Relaxed surfaces of Mn2Ga2Se5 (P-3m1)

Miller indices refer to the conventional cell with roughly a = 3.9 Å, c = 16.8 Å. A slab's termination, or an adsorbate's site, needn't be the most stable one. Unless it was free, the lattice is the bulk crystal's, which may come from another functional.

A (0001) slab (4 Ga, 4 Mn and 10 Se atoms), relaxed in r2SCAN+rVV10:
18
Lattice="3.8575 0 0 0 6.6757 0 0 0 27.0027" pbc="T T F"
Se 1.929 1.121 7.14
Se 0 4.459 7.14
Ga 0 2.234 8.23
Ga 1.929 5.572 8.23
Se 0 2.22 10.549
Se 1.929 5.557 10.549
Mn 1.929 1.105 11.93
Mn 0 4.443 11.93
Se 0 0.011 13.501
Se 1.929 3.349 13.501
Mn 0 2.256 15.073
Mn 1.929 5.593 15.073
Se 1.929 1.141 16.454
Se 0 4.479 16.454
Ga 1.929 1.127 18.773
Ga 0 4.465 18.773
Se 0 2.239 19.863
Se 1.929 5.577 19.863
